Relaxed structures: amorphous La59Ta31Zr5Te5 oxide

A learned potential made each cell by melting and quenching, and DFT then relaxed it at 0 K.

A cell of the glass, with its volume free (La21O67Ta11Te2Zr2), relaxed in r2SCAN+rVV10:
103
Lattice="11.6919 0 0 0 11.6919 0 0 0 11.6919" pbc="T T T"
O 6.714 4.087 0.078
O 11.048 8.616 0.279
Ta 5.152 5.248 0.438
Zr 9.231 9.614 0.451
O 3.673 6.436 0.786
O 0.933 6.531 0.915
Zr 0.827 10.374 0.977
La 8.663 5.159 1.146
O 8.315 1.27 1.42
O 1.219 3.721 1.36
O 5.415 8.959 1.5
O 10.56 10.89 1.475
O 6.443 6.314 1.741
O 8.862 7.49 1.864
La 3.078 1.932 1.977
O 2.051 11.599 1.957
O 4.446 4.294 2.058
O 5.376 1.449 2.227
O 10.903 1.79 2.232
Ta 6.978 8.285 2.184
O 8.057 9.938 2.197
Ta 7.089 2.054 2.522
La 11.122 7.557 2.526
O 1.127 9.118 2.513
La 2.407 5.679 2.64
O 10.554 4.899 2.716
Ta 11.643 3.302 2.956
O 7.486 3.858 2.951
La 9.64 11.639 3.443
O 4.122 7.033 3.493
O 1.752 3.209 3.696
La 5.748 5.349 3.913
O 6.593 7.954 4.042
O 4.377 9.953 4.033
O 7.512 1.102 4.083
O 10.478 9.302 4.138
La 2.06 10.559 4.108
O 0.547 6.381 4.285
O 3.409 1.011 4.35
O 0.01 0.061 4.631
O 10.884 3.148 4.71
La 5.357 0.147 4.947
Ta 4.38 8.238 4.881
La 9.968 5.102 5.193
O 5.486 3.067 5.301
O 2.827 5.231 5.266
O 2.58 8.312 5.382
O 7.449 4.95 5.656
La 2.884 2.873 5.79
Ta 10.214 8.957 5.916
Ta 1.47 6.346 6.027
O 5.101 6.868 6.083
O 9.356 7.232 6.067
O 8.566 9.842 6.209
Te 7.075 3.222 6.324
O 5.361 9.645 6.429
Ta 0.16 0.267 6.503
O 1.822 10.934 6.51
O 0.124 7.848 6.584
O 10.046 0.996 6.685
La 7.142 7.847 6.68
O 1.029 1.943 6.759
O 0.237 5.132 6.805
O 11.029 10.195 7.145
O 4.709 0.54 7.306
O 2.505 6.901 7.548
O 9.326 4.572 7.702
La 10.867 2.882 7.921
O 6.23 3.512 7.981
La 1.696 9.153 7.974
O 3.401 3.61 8.105
Ta 5.213 10.499 8.185
La 4.39 5.836 8.475
O 6.799 6.256 8.462
La 10.395 6.664 8.516
La 9.047 11.284 8.459
O 0.013 0.374 8.678
O 8.584 8.392 8.733
O 6.651 11.397 8.929
O 5.829 8.716 8.998
O 3.668 10.305 9.235
O 9.109 1.905 9.274
La 4.556 2.185 9.272
O 0.041 8.399 9.399
La 8.015 3.997 9.689
Te 1.528 1.022 9.777
O 0.521 2.644 9.941
Ta 7.323 7.528 9.909
O 0.119 5.877 10.144
O 2.573 7.05 10.159
O 8.645 6.232 10.451
O 4.258 4.381 10.617
O 9.258 10.961 10.746
O 5.664 6.666 10.769
Ta 0.873 7.55 10.93
La 1.793 4.429 10.96
O 2.897 1.986 11.053
O 0.664 0.259 11.236
La 4.215 8.569 11.262
O 9.573 3.672 11.411
O 1.924 9.219 11.4
La 10.125 1.466 11.513
O 7.497 8.583 11.539

A cell of the glass, with its volume free (La21O65Ta11TeZr2), relaxed in r2SCAN+rVV10:
100
Lattice="11.4412 0 0 0 11.4412 0 0 0 11.4412" pbc="T T T"
La 2.843 0.63 0.066
O 5.141 4.714 0.241
O 6.444 8.309 0.19
O 9.241 9.645 0.155
O 7.687 2.368 0.579
O 0.303 4.68 0.628
O 6.961 11.041 0.578
Ta 6.135 1.352 0.695
O 2.586 3.04 0.898
La 9.712 3.297 0.981
O 8.925 5.754 1.126
O 3.339 9.014 1.068
La 6.674 6.131 1.388
Ta 1.513 8.79 1.414
O 10.999 1.356 1.46
O 4.581 0.351 1.617
O 3.19 5.838 1.588
Ta 4.038 4.084 1.719
La 5.482 9.691 1.938
O 10.858 7.163 2.045
O 5.332 2.599 2.06
O 0.641 10.061 2.563
La 1.045 5.325 2.834
O 5.291 4.985 3.006
O 1.782 7.681 2.973
O 5.867 7.719 3.036
O 10.287 4.289 3.133
Ta 9.447 6.278 3.067
O 2.915 3.928 3.444
O 7.789 5.298 3.381
La 0.459 0.802 3.544
O 8.703 7.906 3.66
La 3.887 6.754 3.825
O 6.701 10.727 3.807
Te 8.187 0.546 4.04
La 4.549 1.293 4.04
O 3.181 10.817 3.98
O 9.823 10.889 3.981
La 10.927 8.828 4.299
O 6.727 2.006 4.703
Zr 6.489 4.433 4.742
O 10.569 6.232 4.685
O 10.279 1.985 4.972
La 6.864 8.499 5.165
O 4.14 8.598 5.181
O 2.5 1.856 5.263
O 4.73 3.485 5.318
Zr 10.181 3.944 5.264
O 0.856 4.207 5.277
Ta 2.544 9.734 5.434
O 0.899 10.9 5.526
Ta 2.813 3.753 5.577
O 5.989 6.15 5.681
O 1.398 8.228 5.71
O 8.156 4.051 5.836
O 2.953 5.756 5.796
O 8.162 0.089 5.886
O 10.114 9.358 6.548
La 10.382 0.3 6.908
O 8.152 7.563 7.035
La 6.945 1.743 7.132
La 0.819 6.132 7.093
O 5.729 9.313 7.168
O 3.046 10.174 7.183
O 10.2 4.7 7.251
O 2.949 3.512 7.443
La 4.35 7.201 7.351
O 4.878 0.715 7.585
O 0.157 2.352 7.61
La 2.252 1.154 7.728
O 6.412 3.634 8.134
Ta 9.352 8.594 8.07
La 7.663 5.479 8.151
O 9.061 2.007 8.305
O 2.337 7.051 8.494
Ta 4.886 10.397 8.473
Ta 10.365 3.345 8.705
O 10.907 7.712 8.71
O 0.338 11.157 8.779
O 8.937 10.212 8.988
O 5.323 6.004 9.082
La 1.635 9.254 9.216
O 0.43 4.748 9.287
O 4.141 8.769 9.311
La 4.545 3.686 9.363
O 3.278 11.146 9.527
O 6.409 10.521 9.576
O 8.316 7.77 9.74
O 9.221 4.619 9.814
O 2.277 2.284 9.87
O 2.77 4.943 10.335
O 11.045 2.555 10.424
Ta 7.671 9.421 10.639
O 5.124 1.687 10.656
Ta 1.363 3.785 10.675
La 3.78 6.938 10.785
La 10.61 0.038 10.931
La 10.483 6.557 10.925
O 1.211 7.666 11.312
O 1.132 10.328 11.427

A cell of the glass, with its volume free (La21O65Ta11Te2Zr), relaxed in r2SCAN+rVV10:
100
Lattice="11.4032 0 0 0 11.4032 0 0 0 11.4032" pbc="T T T"
O 9.238 9.503 0.009
O 6.484 6.714 0.211
La 10.11 0.843 0.294
O 0.649 8.345 0.387
Ta 6.215 0.584 0.534
Te 2.55 0.3 0.661
O 5.826 2.461 0.771
O 11.34 5.219 0.799
La 9.915 7.219 0.793
La 7.819 4.04 0.857
La 1.818 3.996 1.074
O 7.919 0.617 1.197
O 2.688 9.82 1.601
O 2.365 6.754 1.917
Ta 6.473 7.434 1.939
Ta 1.494 8.377 2.101
O 0.113 10.932 2.069
O 5.285 0.288 2.158
O 8.097 8.226 2.304
O 8.933 5.522 2.401
O 4.989 8.4 2.421
O 10.139 1.754 2.511
O 1.241 2.404 2.905
O 11.187 7.778 2.872
O 3.342 4.025 3.006
O 6.022 5.962 2.99
La 5.131 2.557 3.109
O 7.314 3.28 3.084
Ta 0.204 0.777 3.433
La 4.136 10.273 3.707
La 10.858 5.547 3.829
La 3.72 6.321 3.845
La 8.381 1.465 4.025
O 2.287 8.534 4.065
La 9.534 9.08 4.096
O 7.749 10.555 4.068
O 3.329 1.644 4.346
O 1.451 11.058 4.479
Ta 2.187 3.239 4.555
La 7.615 5.125 4.556
O 1.722 5.157 4.55
O 10.281 0.182 4.688
O 5.759 0.532 4.94
O 9.217 6.87 4.971
O 5.501 4.157 5.097
O 9.339 3.524 5.203
O 5.713 9.054 5.322
O 0.541 2.685 5.411
Ta 6.943 10.5 5.78
O 11.17 9.012 5.902
Ta 1.6 9.7 5.946
O 3.467 10.294 6.067
O 3.172 3.47 6.198
O 11.117 5.382 6.247
O 4.029 6.239 6.217
O 8.405 9.384 6.379
O 7.948 0.691 6.481
La 4.243 1.244 6.471
Ta 10.569 3.579 6.722
Ta 5.029 4.607 6.921
O 2.135 8.206 7.103
La 10.059 11.053 7.107
La 4.574 8.328 7.249
La 9.669 7.274 7.312
La 1.838 5.733 7.41
O 6.548 5.686 7.426
O 1.091 10.843 7.449
O 5.7 2.89 7.598
O 10.386 1.89 7.744
O 5.821 10.621 7.68
O 9.243 4.324 7.935
O 0.694 3.771 8.145
O 3.779 4.602 8.39
La 7.902 2.274 8.624
O 11.364 6.744 8.739
O 3.716 0.893 8.77
O 10.092 9.283 8.786
La 1.312 1.631 8.967
O 7.746 8.04 8.973
O 3.792 9.447 9.247
O 8.795 0.091 9.372
O 5.065 6.873 9.39
La 1.066 8.81 9.414
Ta 4.935 10.917 9.365
Zr 7.019 6.142 9.555
O 2.373 6.808 9.733
Ta 8.41 9.684 9.816
O 6.107 1.18 9.963
La 4.642 3.125 9.998
O 6.698 4.227 9.997
La 10.655 4.486 10.005
O 8.803 5.879 10.583
O 6.536 10.232 10.569
O 1.403 11.142 10.665
O 0.284 2.468 10.8
O 8.989 2.767 10.753
Te 3.854 6.893 10.856
O 2.838 2.143 11.213
O 3.799 5.065 11.339
O 4.231 11.235 11.272

A cell of the glass, with its volume free (La21O67Ta11Te2Zr2), relaxed in r2SCAN+rVV10:
103
Lattice="11.734 0 0 0 11.734 0 0 0 11.734" pbc="T T T"
La 8.697 4.688 0.17
O 10.74 10.931 0.209
O 2.851 4.187 0.342
La 7.432 1.129 0.486
O 7.898 10.249 0.631
O 9.345 2.542 0.862
O 4.76 6.29 0.886
O 0.463 6.895 1.177
O 0.043 4.114 1.359
Ta 6.197 9.546 1.409
O 6.583 4.407 1.523
O 7.002 7.548 1.767
O 5.686 11.309 1.825
O 1.367 9.716 1.943
Ta 1.328 11.621 1.884
O 3.036 0.626 2.049
O 0.133 1.367 2.051
La 2.061 3.151 2.075
La 2.851 7.342 2.062
O 9.615 5.633 2.17
Ta 5.941 6.024 2.314
O 4.667 8.923 2.389
Ta 11.544 5.721 2.5
O 8.3 0.757 3.071
La 10.111 2.681 3.13
O 1.766 5.388 3.093
O 7.32 9.669 3.31
La 8.834 7.693 3.362
O 4.555 6.204 3.592
Te 6.461 1.998 3.671
O 11.137 7.228 3.768
La 4.09 10.684 3.839
O 7.226 5.622 3.984
O 1.492 11.423 3.977
O 11.277 4.456 4.125
O 9.908 10.135 4.104
Ta 8.258 10.94 4.234
O 2.728 8.776 4.295
O 7.942 2.929 4.366
O 2.117 2.381 4.475
O 6.267 0.388 4.664
La 0.53 9.16 4.732
O 5.54 3.151 4.94
O 11.054 1.551 5.063
Ta 1.024 1.016 5.323
La 1.886 4.609 5.379
O 5.425 9.475 5.532
Ta 6.992 4.514 5.563
O 8.759 7.547 5.607
La 4.08 7.518 5.717
La 10.373 5.818 5.91
O 1.088 6.786 6
O 7.823 10.647 6.099
O 4.077 11.644 6.349
O 8.622 4.284 6.402
O 0.648 11.14 6.395
O 6.348 6.11 6.45
O 3.787 5.122 6.577
Ta 5.904 11.033 6.731
O 0.224 4.236 6.967
O 11.361 8.906 7.019
O 1.707 1.71 7.096
La 7.41 8.139 7.347
La 4.282 2.199 7.428
O 6.249 3.834 7.42
O 6.384 1.008 7.514
O 2.418 8.655 7.451
Te 10.623 10.504 7.692
O 4.844 7.318 7.916
Ta 1.099 7.362 7.869
Ta 5.103 5.349 8.047
O 10.906 6.513 7.996
Zr 0.336 2.782 8.223
O 5.92 9.983 8.223
La 2.406 10.94 8.163
La 8.053 2.377 8.512
O 10.355 1.98 8.653
O 2.137 6.147 8.787
O 9.419 9.413 8.84
O 4.123 3.924 8.969
O 8.304 6.928 9.12
O 3.692 0.808 9.177
O 0.01 10.909 9.159
Ta 10.068 7.177 9.643
O 0.273 7.926 9.584
O 5.648 5.837 9.818
O 0.731 3.107 10.108
La 4.257 7.965 10.122
O 2.844 9.905 10.171
O 8.767 0.431 10.391
O 7.522 3.255 10.491
O 10.42 5.59 10.584
Zr 9.243 10.219 10.928
La 1.199 5.411 10.954
La 11.024 1.423 11.18
La 5.027 4.046 11.212
O 9.981 8.31 11.221
La 0.827 9.25 11.35
La 3.968 11.724 11.326
O 5.419 9.542 11.448
O 2.512 7.446 11.457
O 1.484 0.085 11.731
O 5.362 1.772 11.678

A cell of the glass, with its volume free (La21O67Ta11Te2Zr2), relaxed in r2SCAN+rVV10:
103
Lattice="11.5678 0 0 0 11.5678 0 0 0 11.5678" pbc="T T T"
O 3.975 1.825 0.147
La 1.06 4.935 0.1
O 8.274 8.878 0.081
O 11.208 1.46 0.168
La 10.179 10.471 0.198
O 10.444 3.988 0.639
Zr 2.107 8.519 0.585
O 0.65 7.104 0.871
O 8.476 5.731 1.056
O 5.818 8.743 1.195
O 3.279 6.711 1.309
O 3.334 10.022 1.308
O 5.906 3.435 1.426
O 6.048 11.183 1.448
O 2.031 0.782 1.458
O 1.483 3.36 1.797
Ta 0.37 1.779 1.943
O 10.22 8.408 2.248
O 8.691 10.554 2.236
La 7.853 7.715 2.352
Ta 4.853 9.896 2.524
O 11.458 11.435 2.5
La 3.72 2.143 2.662
La 9.233 4.208 2.738
O 5.648 6.302 2.72
O 1.364 8.933 2.68
Ta 0.108 7.313 2.766
Te 7.459 0.232 2.856
O 11.155 5.527 2.974
Zr 1.9 10.943 3.029
Ta 3.81 6.388 3.109
O 10.783 2.459 3.321
O 3.699 4.494 3.426
O 3.898 11.374 3.37
O 4.095 8.45 3.531
O 1.851 6.539 3.716
O 1.7 1.604 3.822
O 6.38 10.441 3.776
O 8.155 5.914 3.874
La 10.318 10.059 4.095
O 7.9 3.098 4.292
La 1.042 4.106 4.432
La 6.157 4.51 4.363
O 8.48 8.693 4.536
O 8.556 0.179 4.552
O 11.282 7.903 4.64
O 5.216 2.002 4.72
O 1.559 10.488 4.973
O 4.048 6.429 5.27
La 1.933 8.217 5.418
O 10.522 4.41 5.613
La 9.273 6.766 5.688
La 9.336 2.157 5.754
La 7.351 10.175 6.053
O 6.712 6.045 6.258
Ta 5.376 1.925 6.555
O 1.67 4.161 6.7
O 5.732 8.555 6.75
O 5.147 3.885 6.769
Ta 5.088 6.817 6.785
La 1.737 0.446 7.009
O 7.266 2.376 7.089
O 8.914 0.041 7.212
O 5.784 0.116 7.175
O 0.641 7.166 7.247
O 11.554 10.397 7.152
O 9.05 8.874 7.304
O 3.657 1.849 7.412
O 3.229 7.843 7.577
O 10.8 2.316 7.813
O 9.012 5.854 7.842
La 11.253 4.888 7.904
La 7.129 4.512 8.206
Ta 10.034 10.312 8.158
La 3.24 4.075 8.259
O 2.771 10.684 8.434
O 5.012 5.974 8.488
La 4.822 9.755 8.61
Te 1.693 7.758 8.78
La 7.701 0.955 9.195
O 1.207 1.138 9.316
O 1.815 5.958 9.335
O 7.472 10.204 9.257
La 8.453 7.77 9.47
O 10.095 0.257 9.562
Ta 11.137 1.985 9.667
O 6.089 2.731 9.743
O 10.306 9.195 9.688
O 0.574 3.638 9.819
O 9.205 3.198 9.883
O 6.134 8.354 10.134
O 7.389 5.493 10.307
O 10.35 6.005 10.274
O 3.224 8.158 10.466
O 5.116 10.917 10.546
O 3.969 4.513 10.837
La 2.685 11.559 10.797
Ta 9.174 4.839 11.048
La 5.115 6.712 11.2
Ta 5.16 3.149 11.328
Ta 6.736 10.086 11.294
O 7.943 0.021 11.367
O 1.008 9.951 11.404

A cell of the glass, with its volume free (La21O67Ta11Te2Zr2), relaxed in r2SCAN+rVV10:
103
Lattice="11.6099 0 0 0 11.6099 0 0 0 11.6099" pbc="T T T"
O 1.593 0.403 0.029
La 0.976 9.686 0.044
La 7.017 5.381 0.194
O 4.62 9.055 0.182
O 10.874 2.025 0.477
O 10.526 10.494 0.523
La 5.688 1.587 0.802
Te 1.129 2.226 0.903
La 9.449 8.314 0.948
O 8.969 4.007 1.125
O 8.224 1.408 1.171
O 2.419 8.133 1.241
O 3.214 5.349 1.302
O 10.865 6.12 1.325
O 5.898 3.96 1.624
O 7.991 6.786 1.65
O 5.314 7.01 1.767
O 0.465 3.907 2.014
Ta 4.203 8.512 1.968
O 3.676 2.526 2.186
La 10.204 0.417 2.334
Ta 10.268 4.669 2.491
O 1.006 1.326 2.57
Ta 4.111 4.301 2.582
La 1.519 6.462 2.836
O 11.301 8.224 2.923
O 8.968 9.758 2.942
O 4.746 10.092 2.864
O 6.001 1.148 3.095
La 7.542 2.95 3.199
O 10.096 2.881 3.511
La 6.949 6.604 3.578
O 8.857 5.198 3.714
O 3.477 7.816 3.726
La 6.994 10.782 3.836
La 3.765 0.76 3.897
O 2.726 4.594 3.861
O 5.499 4.721 4.007
O 11.437 5.35 4.042
O 11.074 10.819 4.238
O 8.608 0.902 4.293
Ta 10.364 9.093 4.255
La 0.768 3.108 4.517
O 2.547 10.454 4.53
O 6.206 8.574 4.577
O 8.799 8.016 5.043
Zr 4.027 9.298 5.112
O 2.217 1.394 5.494
O 7.667 3.158 5.494
O 5.101 11.051 5.45
Ta 9.285 2.032 5.735
O 4.578 2.363 5.832
O 11.134 1.405 5.944
La 10.118 5.914 5.888
O 11.265 8.651 5.887
O 7.675 10.245 6.211
La 0.869 11.053 6.152
La 5.843 4.356 6.313
Ta 7.234 8.439 6.278
O 7.336 6.386 6.38
O 10.193 3.671 6.474
O 1.775 3.654 6.706
O 5.328 8.468 6.852
O 2.746 9.158 6.854
Ta 3.054 2.26 7.026
O 0.724 6.2 7.094
O 8.74 1.211 7.276
La 6.365 0.466 7.37
O 1.816 1.139 8.081
O 3.853 3.965 8.109
O 6.504 3.071 8.156
Zr 1.958 5.178 8.191
O 8.058 8.321 8.182
O 4.42 1.536 8.349
O 9.918 6.347 8.287
O 3.435 6.768 8.319
La 0.518 8.255 8.275
Ta 3.955 8.632 8.279
La 11.064 2.31 8.409
O 11.352 10.468 8.355
O 4.71 10.393 8.728
Te 8.116 6.513 8.768
O 7.187 10.838 9.179
O 0.726 3.956 9.283
Ta 5.174 3.292 9.47
O 5.429 8.08 9.623
O 2.535 9.084 9.646
La 9.441 10.43 9.683
La 3.2 0.243 9.856
O 9.468 1.13 10.017
O 1.533 6.328 9.956
O 9.616 3.796 10.057
O 5.209 5.033 10.218
Ta 6.042 9.821 10.393
O 11.066 8.328 10.481
La 11.045 5.592 10.596
O 8.635 6.752 10.575
O 4.167 2.341 10.772
O 7.014 2.882 10.787
La 3.597 6.785 10.898
O 5.249 11.387 11.145
Ta 8.92 2.449 11.224
O 7.615 9.415 11.327
